Relaxed surfaces of NbGaGe (Fdd2)

Miller indices refer to the conventional cell with roughly a = 5.0 Å, b = 9.1 Å, c = 8.7 Å. A slab's termination, or an adsorbate's site, needn't be the most stable one. Unless it was free, the lattice is the bulk crystal's, which may come from another functional.

A (110) slab with H added as an adsorbate (Ga16Ge16HNb16), relaxed in RPBE with the first 24 atoms held:
49
Lattice="5.1952 8.7282 0 -5.1952 8.7282 0 0 0 21.498" pbc="T T F"
Ga -0.017 0.621 6.028
Ga -0.017 9.349 6.028
Ga -3.151 11.342 6.049
Ga 2.044 11.342 6.049
Ge -0.504 3.91 6.186
Ge -2.687 5.979 6.161
Ge 2.509 5.979 6.161
Ge -0.504 12.638 6.186
Nb -0.057 6.596 6.321
Nb -2.604 8.652 6.333
Nb 2.592 8.652 6.333
Nb -0.057 15.324 6.321
Nb 1.287 4.356 8.23
Nb -1.362 10.918 8.192
Nb 3.834 10.918 8.192
Nb 1.287 13.085 8.23
Ge -3.975 10.141 8.367
Ge 1.22 10.141 8.367
Ga -1.338 5.16 8.458
Ga -3.803 7.275 8.497
Ga 1.392 7.275 8.497
Ge -1.206 8.023 8.474
Ge 3.99 8.023 8.474
Ga -1.338 13.888 8.458
Ga -0.07 2.912 10.523
Ga 2.621 9.545 10.527
Ga -0.09 11.634 10.495
Ge -2.68 12.389 10.522
Ge 2.502 12.39 10.517
Ge 0.043 5.8 10.597
Ga -2.591 9.51 10.551
Ge 0.053 14.509 10.648
Nb 0 8.7 10.736
Nb -2.569 6.557 10.805
Nb 2.648 6.58 10.795
Nb -0.024 17.41 10.773
Nb -1.298 4.297 12.651
Nb 1.383 10.988 12.674
Ge -3.477 8.299 12.849
Ge 1.84 8.3 12.794
Ge -1.131 10.202 12.751
Ge 4.057 10.346 12.812
Nb -3.753 11.076 12.781
Nb -1.358 12.885 12.751
Ga 1.261 5.144 12.88
Ga -0.857 7.029 12.949
Ga 1.286 13.708 12.981
Ga -0.771 15.627 13.001
H -2.675 12.184 13.991

A (110) slab with H added as an adsorbate (Ga16Ge16HNb16), relaxed in RPBE with the first 24 atoms held:
49
Lattice="5.1952 8.7282 0 -5.1952 8.7282 0 0 0 21.498" pbc="T T F"
Ga -0.017 0.621 6.028
Ga -0.017 9.349 6.028
Ga -3.151 11.342 6.049
Ga 2.044 11.342 6.049
Ge -0.504 3.91 6.186
Ge -2.687 5.979 6.161
Ge 2.509 5.979 6.161
Ge -0.504 12.638 6.186
Nb -0.057 6.596 6.321
Nb -2.604 8.652 6.333
Nb 2.592 8.652 6.333
Nb -0.057 15.324 6.321
Nb 1.287 4.356 8.23
Nb -1.362 10.918 8.192
Nb 3.834 10.918 8.192
Nb 1.287 13.085 8.23
Ge -3.975 10.141 8.367
Ge 1.22 10.141 8.367
Ga -1.338 5.16 8.458
Ga -3.803 7.275 8.497
Ga 1.392 7.275 8.497
Ge -1.206 8.023 8.474
Ge 3.99 8.023 8.474
Ga -1.338 13.888 8.458
Ga -0.105 2.916 10.496
Ga -2.569 9.523 10.523
Ga 2.618 9.524 10.545
Ga -0.09 11.624 10.495
Ge -2.694 12.38 10.542
Ge 2.495 12.382 10.522
Ge 0.065 5.771 10.608
Ge 0.065 14.498 10.624
Nb 0.003 0.009 10.767
Nb -2.543 6.54 10.808
Nb 2.635 6.557 10.801
Nb -0.003 8.707 10.77
Nb -1.3 4.278 12.654
Nb -3.878 10.914 12.665
Nb 1.347 10.959 12.68
Nb -1.333 13.04 12.737
Ge -3.375 8.249 12.791
Ge 1.785 8.258 12.813
Ge 3.95 10.329 12.835
Ge -1.23 10.352 12.805
Ga -0.765 15.718 12.919
Ga 1.294 4.95 13.017
Ga -0.737 6.967 12.953
Ga 1.301 13.715 12.962
H 2.82 5.137 14.075

A (110) slab with N added as an adsorbate (Ga16Ge16NNb16), relaxed in RPBE with the first 24 atoms held:
49
Lattice="5.1952 8.7282 0 -5.1952 8.7282 0 0 0 21.498" pbc="T T F"
Ga -0.017 0.621 6.028
Ga -0.017 9.349 6.028
Ga -3.151 11.342 6.049
Ga 2.044 11.342 6.049
Ge -0.504 3.91 6.186
Ge -2.687 5.979 6.161
Ge 2.509 5.979 6.161
Ge -0.504 12.638 6.186
Nb -0.057 6.596 6.321
Nb -2.604 8.652 6.333
Nb 2.592 8.652 6.333
Nb -0.057 15.324 6.321
Nb 1.287 4.356 8.23
Nb -1.362 10.918 8.192
Nb 3.834 10.918 8.192
Nb 1.287 13.085 8.23
Ge -3.975 10.141 8.367
Ge 1.22 10.141 8.367
Ga -1.338 5.16 8.458
Ga -3.803 7.275 8.497
Ga 1.392 7.275 8.497
Ge -1.206 8.023 8.474
Ge 3.99 8.023 8.474
Ga -1.338 13.888 8.458
Ga -0.085 2.92 10.53
Ga 2.63 9.541 10.544
Ga -0.078 11.612 10.501
Ge -2.685 12.371 10.525
Ge 2.486 12.381 10.506
Ge 0.057 5.782 10.562
Ga -2.572 9.496 10.565
Ge 0.076 14.52 10.602
Nb 0.017 8.677 10.721
Nb -2.55 6.533 10.826
Nb 2.661 6.56 10.829
Nb -0.002 17.448 10.757
Nb -1.334 4.355 12.601
Ge -1.083 10.198 12.719
Nb 1.408 11.009 12.695
Nb 1.398 2.362 12.83
Ge 1.804 8.299 12.816
Ge 4.032 10.373 12.835
Nb -1.396 12.971 12.762
Ga -0.876 7.117 12.945
Ge -3.495 8.291 12.884
Ga -0.694 15.688 12.936
Ga 1.202 5.292 12.97
Ga 1.281 13.723 13.011
N -2.918 12.521 13.898

A (110) slab with N added as an adsorbate (Ga16Ge16NNb16), relaxed in RPBE with the first 24 atoms held:
49
Lattice="5.1952 8.7282 0 -5.1952 8.7282 0 0 0 21.498" pbc="T T F"
Ga -0.017 0.621 6.028
Ga -0.017 9.349 6.028
Ga -3.151 11.342 6.049
Ga 2.044 11.342 6.049
Ge -0.504 3.91 6.186
Ge -2.687 5.979 6.161
Ge 2.509 5.979 6.161
Ge -0.504 12.638 6.186
Nb -0.057 6.596 6.321
Nb -2.604 8.652 6.333
Nb 2.592 8.652 6.333
Nb -0.057 15.324 6.321
Nb 1.287 4.356 8.23
Nb -1.362 10.918 8.192
Nb 3.834 10.918 8.192
Nb 1.287 13.085 8.23
Ge -3.975 10.141 8.367
Ge 1.22 10.141 8.367
Ga -1.338 5.16 8.458
Ga -3.803 7.275 8.497
Ga 1.392 7.275 8.497
Ge -1.206 8.023 8.474
Ge 3.99 8.023 8.474
Ga -1.338 13.888 8.458
Ga -0.078 2.908 10.51
Ga -2.587 9.532 10.523
Ga 2.583 9.507 10.504
Ga -0.094 11.641 10.51
Ge -2.703 12.431 10.537
Ge 2.511 12.38 10.546
Ge 0.077 14.503 10.627
Ge 0.07 5.744 10.663
Nb -0.031 8.72 10.745
Nb -2.544 6.576 10.802
Nb 2.66 6.577 10.806
Nb -0.014 17.422 10.756
Nb -1.298 13.053 12.649
Ge 3.905 10.148 12.682
Nb 1.378 10.982 12.702
Nb 1.368 2.37 12.781
Nb -1.18 4.266 12.759
Ge -3.4 8.331 12.823
Ge 1.652 8.269 12.827
Ge -1.172 10.368 12.839
Ga -0.781 7.029 12.919
Ga 1.339 13.731 12.947
Ga -0.737 15.724 12.966
Ga 1.474 5.311 13.233
N 0.334 3.629 13.846
